Relaxed structures from a DFT study of Mg at the Σ9 (221)[1-10] symmetric tilt grain boundary in fcc Cu

They can include metastable forms and reference structures, such as a clean host or a free molecule. Learned potentials proposed many of the starting structures, and made any amorphous part.

A periodic cell (Cu159Mg), relaxed in r2SCAN with the first 24 atoms held:
160
Lattice="5.0567 7.5851 0 -5.0567 7.5851 0 0 0 24.3459" pbc="T T T"
Cu 0 0.867 0.545
Cu -2.528 8.452 0.545
Cu 0 8.452 0.545
Cu 2.528 8.452 0.545
Cu -1.264 2.915 1.049
Cu 1.264 2.915 1.049
Cu -1.264 10.5 1.049
Cu 1.264 10.5 1.049
Cu -2.529 5.087 1.557
Cu 0 5.087 1.557
Cu 2.529 5.087 1.557
Cu 0 12.672 1.557
Cu -3.793 8.88 22.789
Cu -1.264 8.88 22.789
Cu 1.264 8.88 22.789
Cu 3.793 8.88 22.789
Cu -2.529 6.708 23.297
Cu 0 6.707 23.297
Cu 2.529 6.708 23.297
Cu 0 14.293 23.297
Cu -1.264 4.66 23.801
Cu 1.264 4.66 23.801
Cu -1.264 12.245 23.801
Cu 1.264 12.245 23.801
Cu -3.79 7.144 2.215
Cu -1.261 7.144 2.215
Cu 1.268 7.142 2.212
Cu 3.796 7.143 2.212
Cu 0.007 1.677 2.857
Cu -2.521 9.262 2.858
Cu 0.008 9.262 2.857
Cu 2.536 9.262 2.855
Cu -1.256 3.813 3.382
Cu 1.273 3.811 3.384
Cu -1.257 11.396 3.384
Cu 1.272 11.398 3.382
Cu -2.519 5.907 3.981
Cu 0.011 5.906 3.983
Cu 2.538 5.905 3.983
Cu 0.008 13.492 3.983
Cu -3.78 8 4.617
Cu -1.25 8 4.617
Cu 1.279 7.998 4.612
Cu 3.805 7.998 4.612
Cu 0.016 2.539 5.187
Cu -2.514 10.122 5.193
Cu 0.014 10.124 5.187
Cu 2.544 10.126 5.184
Cu 1.282 4.649 5.766
Cu -1.247 4.653 5.76
Cu -1.25 12.234 5.766
Cu 1.28 12.239 5.76
Cu -2.508 6.746 6.385
Cu 0.022 6.744 6.388
Cu 2.548 6.741 6.388
Cu 0.018 14.329 6.389
Cu -3.772 8.845 6.989
Cu -1.242 8.845 6.988
Cu 1.286 8.844 6.973
Cu 3.813 8.844 6.974
Cu 0.022 3.389 7.535
Cu 0.023 10.974 7.535
Cu 2.551 10.98 7.534
Cu -2.506 10.965 7.551
Cu -1.241 5.497 8.154
Cu 1.291 5.489 8.162
Cu -1.238 13.074 8.162
Cu 1.293 13.082 8.153
Cu -5.029 7.578 8.793
Cu -2.5 7.584 8.803
Cu 0.028 7.578 8.793
Cu 2.556 7.571 8.783
Cu -1.242 2.127 9.296
Cu 1.288 2.117 9.336
Cu -1.23 9.702 9.336
Cu 1.3 9.712 9.296
Cu 0.019 4.247 9.897
Cu 2.561 4.239 9.917
Cu -2.496 4.256 9.916
Cu 0.046 11.833 9.896
Cu -3.766 6.288 10.592
Cu -1.221 6.288 10.59
Cu 1.302 6.279 10.61
Cu 3.824 6.279 10.611
Cu -0.028 0.898 11.134
Cu 0.103 8.482 11.136
Cu 2.566 8.465 11.118
Mg -2.492 8.504 11.479
Cu -1.25 2.956 11.601
Cu 1.243 3.066 11.619
Cu 1.323 10.541 11.601
Cu -1.172 10.651 11.619
Cu -2.498 6.451 12.739
Cu -0.001 6.683 12.698
Cu 2.557 6.72 12.712
Cu 0.06 14.269 12.698
Cu -1.181 4.568 13.303
Cu 1.309 4.693 13.291
Cu 1.242 12.154 13.301
Cu -1.248 12.278 13.29
Cu 0.052 2.434 13.707
Cu 0.011 10.02 13.707
Cu 2.56 10.02 13.72
Cu -2.497 10.118 13.742
Cu -3.733 7.984 14.354
Cu -1.268 7.984 14.353
Cu 1.278 7.988 14.392
Cu 3.835 7.987 14.393
Cu -2.503 5.85 15.075
Cu 0.013 5.898 15.055
Cu 2.554 5.91 15.066
Cu 0.038 13.483 15.055
Cu -1.239 3.719 15.589
Cu 1.281 3.756 15.581
Cu -1.234 11.342 15.581
Cu 1.286 11.304 15.588
Cu 0.034 1.644 16.154
Cu -2.506 9.245 16.153
Cu 0.012 9.229 16.154
Cu 2.551 9.222 16.165
Cu -3.766 7.158 16.801
Cu -1.251 7.158 16.8
Cu 1.278 7.155 16.812
Cu 3.818 7.155 16.812
Cu -2.51 5.019 17.388
Cu 0.013 5.028 17.379
Cu 2.547 5.029 17.38
Cu 0.024 12.614 17.379
Cu -1.246 10.502 17.95
Cu -1.246 2.908 17.955
Cu 1.281 2.917 17.95
Cu 1.28 10.493 17.955
Cu 0.018 0.834 18.579
Cu -2.514 8.422 18.576
Cu 0.012 8.419 18.579
Cu 2.543 8.416 18.583
Cu -3.777 6.315 19.163
Cu -1.252 6.315 19.163
Cu 1.277 6.312 19.165
Cu 3.808 6.312 19.165
Cu -2.516 4.183 19.734
Cu 0.011 4.185 19.73
Cu 2.54 4.185 19.731
Cu 0.013 11.77 19.73
Cu -1.255 2.096 20.363
Cu 1.273 2.098 20.361
Cu -1.256 9.683 20.361
Cu 1.273 9.682 20.363
Cu -5.049 7.594 20.966
Cu -2.52 7.595 20.965
Cu 0.008 7.593 20.966
Cu 2.536 7.592 20.967
Cu -1.258 5.459 21.489
Cu 1.27 5.459 21.49
Cu -1.258 13.044 21.49
Cu 1.271 13.045 21.489
Cu 0.003 3.345 22.133
Cu -2.526 10.93 22.133
Cu 0.003 10.93 22.132
Cu 2.532 10.929 22.134

A periodic cell (Cu159Mg), relaxed in r2SCAN with the first 24 atoms held:
160
Lattice="5.0567 7.5851 0 -5.0567 7.5851 0 0 0 24.3459" pbc="T T T"
Cu 0 0.867 0.545
Cu -2.528 8.452 0.545
Cu 0 8.452 0.545
Cu 2.528 8.452 0.545
Cu -1.264 2.915 1.049
Cu 1.264 2.915 1.049
Cu -1.264 10.5 1.049
Cu 1.264 10.5 1.049
Cu -2.529 5.087 1.557
Cu 0 5.087 1.557
Cu 2.529 5.087 1.557
Cu 0 12.672 1.557
Cu -3.793 8.88 22.789
Cu -1.264 8.88 22.789
Cu 1.264 8.88 22.789
Cu 3.793 8.88 22.789
Cu -2.529 6.708 23.297
Cu 0 6.707 23.297
Cu 2.529 6.708 23.297
Cu 0 14.293 23.297
Cu -1.264 4.66 23.801
Cu 1.264 4.66 23.801
Cu -1.264 12.245 23.801
Cu 1.264 12.245 23.801
Cu -3.789 7.136 2.211
Cu -1.26 7.134 2.211
Cu 1.268 7.136 2.211
Cu 3.796 7.138 2.212
Cu 0.008 1.666 2.857
Cu -2.52 9.248 2.852
Cu 0.008 9.248 2.852
Cu 2.537 9.251 2.857
Cu -1.256 3.797 3.385
Cu 1.271 3.797 3.381
Cu -1.256 11.382 3.373
Cu 1.273 11.383 3.38
Cu -2.518 5.886 3.982
Cu 0.009 5.886 3.983
Cu 2.538 5.888 3.979
Cu 0.01 13.473 3.979
Cu -3.779 7.973 4.61
Cu -1.25 7.97 4.608
Cu 1.278 7.973 4.611
Cu 3.806 7.977 4.614
Cu 0.015 2.515 5.189
Cu -2.513 10.096 5.171
Cu 0.015 10.095 5.171
Cu 2.544 10.1 5.189
Cu -1.247 12.202 5.743
Cu -1.248 4.622 5.77
Cu 1.28 4.622 5.763
Cu 1.282 12.207 5.763
Cu -2.508 6.704 6.391
Cu 0.021 6.704 6.391
Cu 2.55 6.705 6.385
Cu 0.02 14.29 6.384
Cu -3.771 8.807 6.964
Cu -1.242 8.801 6.963
Cu 1.285 8.806 6.964
Cu 3.814 8.81 6.977
Cu 0.021 3.354 7.547
Cu -2.509 10.919 7.509
Cu 0.026 10.919 7.508
Cu 2.552 10.939 7.547
Cu -1.236 13.004 8.136
Cu -1.237 5.451 8.178
Cu 1.291 5.45 8.176
Cu 1.292 13.037 8.175
Cu -2.497 7.534 8.786
Cu 0.027 7.533 8.787
Cu 2.553 7.525 8.776
Cu 0.033 15.112 8.775
Cu -1.234 2.068 9.314
Cu 1.278 2.059 9.294
Cu 1.312 9.642 9.295
Cu -1.234 9.655 9.29
Cu 2.516 4.126 9.859
Cu -2.48 4.199 9.939
Cu 0.019 4.2 9.94
Cu 0.081 11.71 9.858
Cu -3.708 6.254 10.639
Cu -1.23 6.265 10.632
Cu 1.25 6.255 10.642
Mg 3.827 6.119 10.718
Cu 0.058 0.869 11.129
Cu -2.478 8.472 11.123
Cu 0.027 8.473 11.124
Cu 2.548 8.454 11.131
Cu -1.227 2.906 11.632
Cu 1.301 2.932 11.623
Cu 1.302 10.519 11.622
Cu -1.227 10.571 11.61
Cu -2.49 6.754 12.74
Cu 0.014 6.753 12.741
Cu 2.514 6.78 12.797
Cu 0.069 14.366 12.798
Cu -1.238 4.682 13.207
Cu 1.295 4.692 13.209
Cu 1.287 12.277 13.21
Cu -1.237 12.292 13.266
Cu 0.034 2.512 13.734
Cu -2.492 10.107 13.728
Cu 0.024 10.107 13.727
Cu 2.554 10.097 13.734
Cu -3.748 8.067 14.438
Cu -1.238 8.058 14.417
Cu 1.271 8.066 14.438
Cu 3.818 8.058 14.433
Cu -2.505 5.923 15.037
Cu 0.022 5.923 15.037
Cu 2.546 5.927 15.067
Cu 0.027 13.512 15.068
Cu -1.242 3.789 15.555
Cu 1.288 3.79 15.557
Cu -1.242 11.373 15.578
Cu 1.285 11.375 15.557
Cu 0.023 1.707 16.185
Cu -2.502 9.295 16.188
Cu 0.017 9.295 16.187
Cu 2.548 9.292 16.185
Cu -3.772 7.192 16.812
Cu -1.247 7.189 16.803
Cu 1.279 7.192 16.812
Cu 3.81 7.193 16.817
Cu -2.512 5.059 17.367
Cu 0.016 5.059 17.367
Cu 2.544 5.059 17.381
Cu 0.017 12.644 17.382
Cu -1.249 2.956 17.957
Cu 1.28 2.956 17.959
Cu -1.248 10.541 17.968
Cu 1.28 10.541 17.959
Cu 0.013 0.866 18.586
Cu -2.515 8.449 18.584
Cu 0.012 8.449 18.584
Cu 2.54 8.451 18.586
Cu -3.78 6.338 19.163
Cu -1.253 6.337 19.159
Cu 1.275 6.338 19.163
Cu 3.804 6.339 19.167
Cu -2.518 4.21 19.731
Cu 0.01 4.21 19.732
Cu 2.538 4.21 19.738
Cu 0.011 11.795 19.738
Cu -1.257 2.118 20.364
Cu 1.271 2.117 20.364
Cu -1.257 9.701 20.367
Cu 1.271 9.702 20.365
Cu 0.006 0.024 20.967
Cu -2.522 7.608 20.965
Cu 0.006 7.607 20.966
Cu 2.534 7.609 20.967
Cu -1.259 5.471 21.489
Cu 1.269 5.471 21.491
Cu -1.259 13.056 21.492
Cu 1.27 13.056 21.491
Cu 0.003 3.352 22.134
Cu -2.526 10.936 22.136
Cu 0.002 10.936 22.136
Cu 2.531 10.937 22.134

A periodic cell (Cu159Mg), relaxed in r2SCAN with the first 24 atoms held:
160
Lattice="5.0567 7.5851 0 -5.0567 7.5851 0 0 0 24.3459" pbc="T T T"
Cu 0 0.867 0.545
Cu -2.528 8.452 0.545
Cu 0 8.452 0.545
Cu 2.528 8.452 0.545
Cu -1.264 2.915 1.049
Cu 1.264 2.915 1.049
Cu -1.264 10.5 1.049
Cu 1.264 10.5 1.049
Cu -2.529 5.087 1.557
Cu 0 5.087 1.557
Cu 2.529 5.087 1.557
Cu 0 12.672 1.557
Cu -3.793 8.88 22.789
Cu -1.264 8.88 22.789
Cu 1.264 8.88 22.789
Cu 3.793 8.88 22.789
Cu -2.529 6.708 23.297
Cu 0 6.707 23.297
Cu 2.529 6.708 23.297
Cu 0 14.293 23.297
Cu -1.264 4.66 23.801
Cu 1.264 4.66 23.801
Cu -1.264 12.245 23.801
Cu 1.264 12.245 23.801
Cu -3.789 7.139 2.215
Cu -1.261 7.139 2.216
Cu 1.267 7.139 2.216
Cu 3.796 7.139 2.216
Cu 0.007 1.672 2.858
Cu -2.521 9.257 2.853
Cu 0.008 9.257 2.858
Cu 2.536 9.257 2.858
Cu -1.256 3.805 3.385
Cu 1.272 3.806 3.384
Cu -1.256 11.392 3.383
Cu 1.273 11.39 3.385
Cu -2.519 5.893 3.988
Cu 0.009 5.894 3.987
Cu 2.538 5.895 3.988
Cu 0.01 13.48 3.986
Cu -3.777 7.988 4.612
Cu -1.252 7.988 4.613
Cu 1.278 7.987 4.617
Cu 3.806 7.987 4.617
Cu 0.015 2.53 5.19
Cu -2.513 10.115 5.179
Cu 0.015 10.115 5.191
Cu 2.543 10.114 5.19
Cu -1.247 4.631 5.776
Cu 1.28 4.633 5.772
Cu -1.247 12.218 5.772
Cu 1.28 12.216 5.776
Cu -2.509 6.717 6.392
Cu 0.014 6.722 6.384
Cu 2.548 6.718 6.394
Cu 0.025 14.308 6.383
Cu -3.769 8.833 6.967
Cu -1.246 8.833 6.968
Cu 1.285 8.83 6.974
Cu 3.814 8.831 6.974
Cu -2.505 10.95 7.549
Cu 0.027 3.369 7.564
Cu 0.018 10.955 7.564
Cu 2.551 10.95 7.556
Cu -1.241 5.452 8.185
Cu 1.276 5.46 8.174
Cu -1.223 13.046 8.173
Cu 1.295 13.037 8.185
Cu -2.501 7.548 8.76
Cu 2.556 7.547 8.772
Cu -5.019 7.552 8.751
Cu 0.018 7.551 8.754
Cu -1.24 2.094 9.316
Cu 1.28 2.085 9.313
Cu -1.22 9.669 9.313
Cu 1.299 9.679 9.316
Cu -2.495 4.203 9.97
Cu -0.003 4.208 9.991
Cu 0.069 11.792 9.991
Mg 2.562 4.249 10.139
Cu -3.747 6.27 10.606
Cu -1.24 6.269 10.607
Cu 1.254 6.358 10.587
Cu 3.871 6.36 10.585
Cu 0.032 0.84 11.1
Cu -2.489 8.417 11.084
Cu 0.046 8.427 11.101
Cu 2.567 8.449 11.128
Cu 1.259 2.782 11.713
Cu -1.232 2.882 11.657
Cu -1.184 10.369 11.713
Cu 1.307 10.469 11.657
Cu -2.504 6.709 12.717
Cu 0.018 6.699 12.716
Cu 2.554 6.673 12.687
Cu 0.031 14.282 12.715
Cu 1.284 4.639 13.192
Cu -1.245 4.656 13.225
Cu -1.234 12.224 13.194
Cu 1.294 12.241 13.227
Cu 0.008 2.501 13.795
Cu -2.499 10.087 13.785
Cu 0.051 10.085 13.796
Cu 2.558 10.079 13.762
Cu -3.771 8.022 14.391
Cu -1.235 8.021 14.393
Cu 1.295 8.006 14.381
Cu 3.812 8.007 14.38
Cu -2.506 5.908 15.034
Cu 0.025 5.898 15.029
Cu 2.551 5.892 15.016
Cu 0.02 13.483 15.029
Cu -1.247 3.779 15.58
Cu 1.284 3.777 15.575
Cu -1.239 11.362 15.575
Cu 1.292 11.364 15.581
Cu 0.017 1.672 16.176
Cu -2.508 9.259 16.176
Cu 0.024 9.256 16.177
Cu 2.549 9.257 16.166
Cu -3.777 7.168 16.796
Cu -1.246 7.168 16.796
Cu 1.283 7.165 16.79
Cu 3.808 7.166 16.789
Cu -2.511 5.05 17.376
Cu 0.016 5.047 17.373
Cu 2.545 5.046 17.368
Cu 0.018 12.632 17.373
Cu -1.249 2.935 17.954
Cu 1.279 2.936 17.955
Cu -1.248 10.521 17.955
Cu 1.281 10.52 17.955
Cu 0.012 0.846 18.576
Cu -2.516 8.432 18.576
Cu 0.014 8.431 18.576
Cu 2.541 8.431 18.573
Cu -3.781 6.327 19.161
Cu -1.252 6.328 19.161
Cu 1.276 6.327 19.158
Cu 3.805 6.326 19.157
Cu -2.517 4.199 19.731
Cu 0.011 4.199 19.73
Cu 2.539 4.199 19.728
Cu 0.011 11.784 19.73
Cu -1.258 2.106 20.359
Cu 1.271 2.106 20.359
Cu -1.257 9.692 20.359
Cu 1.272 9.691 20.359
Cu 0.006 0.016 20.964
Cu -2.522 7.602 20.965
Cu 0.007 7.601 20.964
Cu 2.535 7.601 20.963
Cu -1.259 5.466 21.489
Cu 1.27 5.466 21.488
Cu -1.259 13.051 21.488
Cu 1.27 13.051 21.489
Cu 0.002 3.348 22.131
Cu -2.526 10.933 22.13
Cu 0.002 10.933 22.131
Cu 2.531 10.933 22.131

A periodic cell (Cu159Mg), relaxed in r2SCAN with the first 24 atoms held:
160
Lattice="5.0567 7.5851 0 -5.0567 7.5851 0 0 0 24.3459" pbc="T T T"
Cu 0 0.867 0.545
Cu -2.528 8.452 0.545
Cu 0 8.452 0.545
Cu 2.528 8.452 0.545
Cu -1.264 2.915 1.049
Cu 1.264 2.915 1.049
Cu -1.264 10.5 1.049
Cu 1.264 10.5 1.049
Cu -2.529 5.087 1.557
Cu 0 5.087 1.557
Cu 2.529 5.087 1.557
Cu 0 12.672 1.557
Cu -3.793 8.88 22.789
Cu -1.264 8.88 22.789
Cu 1.264 8.88 22.789
Cu 3.793 8.88 22.789
Cu -2.529 6.708 23.297
Cu 0 6.707 23.297
Cu 2.529 6.708 23.297
Cu 0 14.293 23.297
Cu -1.264 4.66 23.801
Cu 1.264 4.66 23.801
Cu -1.264 12.245 23.801
Cu 1.264 12.245 23.801
Cu -3.789 7.137 2.215
Cu -1.261 7.137 2.216
Cu 1.267 7.138 2.213
Cu 3.797 7.139 2.213
Cu 0.009 1.667 2.855
Cu -2.52 9.25 2.857
Cu 0.007 9.252 2.856
Cu 2.536 9.254 2.857
Cu -1.256 3.803 3.383
Cu 1.274 3.802 3.377
Cu -1.256 11.386 3.377
Cu 1.273 11.388 3.383
Cu -2.518 5.891 3.989
Cu 0.01 5.892 3.987
Cu 2.539 5.888 3.972
Cu 0.01 13.477 3.987
Cu -3.779 7.978 4.619
Cu -1.249 7.978 4.619
Cu 1.278 7.981 4.613
Cu 3.807 7.981 4.612
Cu 0.021 2.526 5.176
Cu -2.512 10.104 5.182
Cu 0.011 10.11 5.176
Cu 2.545 10.109 5.186
Cu -1.247 4.629 5.772
Cu 1.28 4.623 5.759
Cu -1.245 12.208 5.759
Cu 1.282 12.214 5.772
Cu -2.507 6.713 6.4
Cu 0.026 6.715 6.404
Cu 2.551 6.698 6.366
Cu 0.017 14.3 6.404
Cu -3.764 8.821 6.974
Cu -1.247 8.821 6.974
Cu 1.272 8.83 6.963
Cu 3.832 8.83 6.963
Cu 0.02 3.352 7.537
Cu -2.505 10.944 7.535
Cu 0.028 10.937 7.537
Cu 2.553 10.935 7.553
Cu -1.245 5.444 8.183
Cu 1.268 5.418 8.165
Cu -1.211 13.002 8.164
Cu 1.3 13.029 8.183
Cu -4.978 7.536 8.792
Cu -2.5 7.54 8.79
Cu -0.021 7.537 8.792
Mg 2.558 7.53 8.869
Cu -1.215 2.139 9.329
Cu 1.3 2.104 9.306
Cu -1.239 9.69 9.306
Cu 1.275 9.726 9.329
Cu 2.562 4.224 9.939
Cu -2.494 4.226 9.963
Cu 0.036 4.222 9.951
Cu 0.032 11.809 9.951
Cu -3.754 6.266 10.642
Cu -1.234 6.265 10.642
Cu 1.276 6.207 10.715
Cu 3.849 6.209 10.714
Cu 0.025 0.86 11.106
Cu -2.487 8.448 11.113
Cu 0.059 8.444 11.106
Cu 2.57 8.496 11.262
Cu -1.211 2.945 11.643
Cu 1.306 2.91 11.626
Cu -1.226 10.495 11.627
Cu 1.29 10.53 11.642
Cu -2.503 6.739 12.738
Cu 0.011 6.746 12.751
Cu 2.554 6.705 12.764
Cu 0.039 14.332 12.751
Cu -1.242 4.686 13.233
Cu 1.28 4.668 13.22
Cu -1.229 12.254 13.22
Cu 1.292 12.271 13.233
Cu 0.03 2.503 13.742
Cu -2.498 10.089 13.736
Cu 0.031 10.088 13.741
Cu 2.559 10.093 13.738
Cu -3.764 8.042 14.417
Cu -1.241 8.042 14.417
Cu 1.293 8.039 14.41
Cu 3.815 8.039 14.41
Cu -2.506 5.918 15.047
Cu 0.025 5.915 15.047
Cu 0.02 13.5 15.047
Cu 2.551 5.905 15.052
Cu -1.242 3.782 15.566
Cu 1.286 3.777 15.564
Cu -1.241 11.362 15.564
Cu 1.287 11.367 15.566
Cu 0.02 1.691 16.178
Cu -2.507 9.278 16.18
Cu 0.023 9.276 16.177
Cu 2.55 9.277 16.177
Cu -3.776 7.181 16.806
Cu -1.246 7.181 16.806
Cu 1.283 7.181 16.805
Cu 3.809 7.181 16.805
Cu 2.545 5.049 17.375
Cu -2.512 5.052 17.374
Cu 0.018 5.052 17.373
Cu 0.016 12.637 17.373
Cu -1.248 2.945 17.956
Cu 1.28 2.945 17.957
Cu -1.248 10.53 17.957
Cu 1.28 10.53 17.956
Cu 0.013 0.857 18.582
Cu -2.515 8.441 18.581
Cu 0.013 8.442 18.581
Cu 2.541 8.442 18.581
Cu -3.781 6.332 19.162
Cu -1.252 6.332 19.162
Cu 1.276 6.332 19.161
Cu 3.804 6.332 19.161
Cu -2.518 4.204 19.732
Cu 0.011 4.204 19.732
Cu 2.539 4.203 19.733
Cu 0.011 11.789 19.732
Cu -1.257 2.112 20.362
Cu 1.272 2.112 20.363
Cu -1.257 9.697 20.363
Cu 1.272 9.697 20.362
Cu 0.006 0.019 20.965
Cu -2.522 7.604 20.965
Cu 0.007 7.605 20.965
Cu 2.535 7.605 20.965
Cu -1.259 5.468 21.49
Cu 1.27 5.469 21.49
Cu -1.259 13.053 21.49
Cu 1.27 13.053 21.49
Cu 0.002 3.35 22.133
Cu -2.526 10.935 22.134
Cu 0.003 10.935 22.133
Cu 2.531 10.935 22.133

A periodic cell (Cu159Mg), relaxed in r2SCAN with the first 24 atoms held:
160
Lattice="5.0567 7.5851 0 -5.0567 7.5851 0 0 0 24.3459" pbc="T T T"
Cu 0 0.867 0.545
Cu -2.528 8.452 0.545
Cu 0 8.452 0.545
Cu 2.528 8.452 0.545
Cu -1.264 2.915 1.049
Cu 1.264 2.915 1.049
Cu -1.264 10.5 1.049
Cu 1.264 10.5 1.049
Cu -2.529 5.087 1.557
Cu 0 5.087 1.557
Cu 2.529 5.087 1.557
Cu 0 12.672 1.557
Cu -3.793 8.88 22.789
Cu -1.264 8.88 22.789
Cu 1.264 8.88 22.789
Cu 3.793 8.88 22.789
Cu -2.529 6.708 23.297
Cu 0 6.707 23.297
Cu 2.529 6.708 23.297
Cu 0 14.293 23.297
Cu -1.264 4.66 23.801
Cu 1.264 4.66 23.801
Cu -1.264 12.245 23.801
Cu 1.264 12.245 23.801
Cu -3.788 7.137 2.209
Cu -1.26 7.136 2.207
Cu 1.268 7.137 2.209
Cu 3.797 7.138 2.21
Cu 0.009 9.251 2.85
Cu 0.008 1.666 2.855
Cu -2.521 9.251 2.85
Cu 2.537 9.252 2.855
Cu -1.255 3.797 3.381
Cu 1.272 3.798 3.379
Cu -1.255 11.385 3.376
Cu 1.274 11.383 3.378
Cu -2.516 5.888 3.977
Cu 0.011 5.888 3.977
Cu 2.539 5.89 3.977
Cu 0.012 13.476 3.977
Cu -3.778 7.977 4.608
Cu -1.249 7.977 4.598
Cu 1.279 7.977 4.608
Cu 3.807 7.978 4.612
Cu 0.016 2.515 5.186
Cu -2.513 10.099 5.173
Cu 0.017 10.1 5.173
Cu 2.545 10.101 5.186
Cu -1.246 4.621 5.762
Cu 1.281 4.623 5.755
Cu -1.246 12.21 5.751
Cu 1.284 12.209 5.755
Cu -2.503 6.711 6.374
Cu 0.018 6.71 6.375
Cu 2.549 6.71 6.382
Cu 0.022 14.295 6.382
Cu -1.241 8.808 6.95
Cu -3.772 8.81 6.97
Cu 1.288 8.81 6.97
Cu 3.815 8.81 6.976
Cu 0.024 3.353 7.542
Cu -2.506 10.934 7.513
Cu 0.026 10.935 7.512
Cu 2.553 10.938 7.542
Cu 1.276 5.454 8.146
Cu -1.236 13.031 8.149
Cu 1.309 13.041 8.145
Cu -1.236 5.445 8.166
Cu -2.499 7.527 8.762
Cu 0.028 7.526 8.763
Cu 2.558 7.521 8.78
Cu 0.028 15.106 8.78
Cu -1.233 2.079 9.304
Cu 1.295 2.081 9.302
Cu -1.232 9.66 9.27
Cu 1.297 9.666 9.301
Cu -2.482 4.2 9.939
Cu 0.023 4.199 9.939
Cu 2.525 4.202 9.859
Cu 0.074 11.788 9.857
Cu -3.76 6.228 10.619
Cu 1.304 6.227 10.62
Cu 3.828 6.195 10.626
Cu -1.228 6.251 10.614
Cu 0.03 0.814 11.096
Cu -2.507 8.405 11.072
Cu 0.065 8.405 11.072
Cu 2.584 8.399 11.096
Cu -1.224 2.874 11.631
Cu 1.246 2.872 11.63
Cu 1.364 10.457 11.63
Mg -1.224 10.581 11.668
Cu -2.503 6.716 12.718
Cu 0.025 6.718 12.718
Cu 2.553 6.705 12.729
Cu 0.026 14.29 12.729
Cu -1.239 4.661 13.2
Cu 1.302 4.656 13.207
Cu 1.277 12.24 13.208
Cu -1.239 12.304 13.401
Cu 0.021 2.505 13.757
Cu -2.53 10.112 13.822
Cu 0.063 10.112 13.825
Cu 2.568 10.09 13.757
Cu -3.764 8.032 14.397
Cu -1.238 8.05 14.387
Cu 1.287 8.031 14.398
Cu 3.818 8.023 14.4
Cu -2.499 5.916 15.028
Cu 0.016 5.916 15.028
Cu 2.526 5.936 15.079
Cu 0.048 13.521 15.079
Cu -1.241 3.788 15.566
Cu 1.278 3.798 15.587
Cu -1.241 11.367 15.641
Cu 1.296 11.383 15.588
Cu 0.023 1.689 16.172
Cu -2.507 9.268 16.194
Cu 0.022 9.268 16.195
Cu 2.548 9.274 16.172
Cu -3.765 7.187 16.813
Cu -1.246 7.179 16.799
Cu 1.274 7.186 16.813
Cu 3.811 7.187 16.815
Cu -2.508 5.06 17.375
Cu 0.015 5.059 17.375
Cu 2.543 5.061 17.397
Cu 0.021 12.646 17.398
Cu -1.248 2.947 17.952
Cu 1.281 2.946 17.961
Cu -1.248 10.528 17.983
Cu 1.28 10.532 17.961
Cu 0.015 0.86 18.582
Cu -2.512 8.441 18.59
Cu 0.011 8.44 18.59
Cu 2.541 8.445 18.582
Cu -3.778 6.336 19.169
Cu -1.251 6.334 19.164
Cu 1.276 6.335 19.169
Cu 3.805 6.339 19.173
Cu -2.517 4.205 19.732
Cu 0.011 4.205 19.731
Cu 2.539 4.206 19.744
Cu 0.012 11.791 19.744
Cu -1.257 2.114 20.362
Cu 1.272 2.113 20.364
Cu -1.256 9.697 20.374
Cu 1.272 9.698 20.365
Cu 0.008 0.022 20.968
Cu -2.521 7.605 20.97
Cu 0.007 7.604 20.969
Cu 2.535 7.608 20.968
Cu -1.259 5.468 21.49
Cu 1.269 5.469 21.493
Cu -1.258 13.056 21.495
Cu 1.271 13.054 21.493
Cu 0.002 3.35 22.133
Cu -2.527 10.934 22.138
Cu 0.003 10.935 22.138
Cu 2.531 10.935 22.133
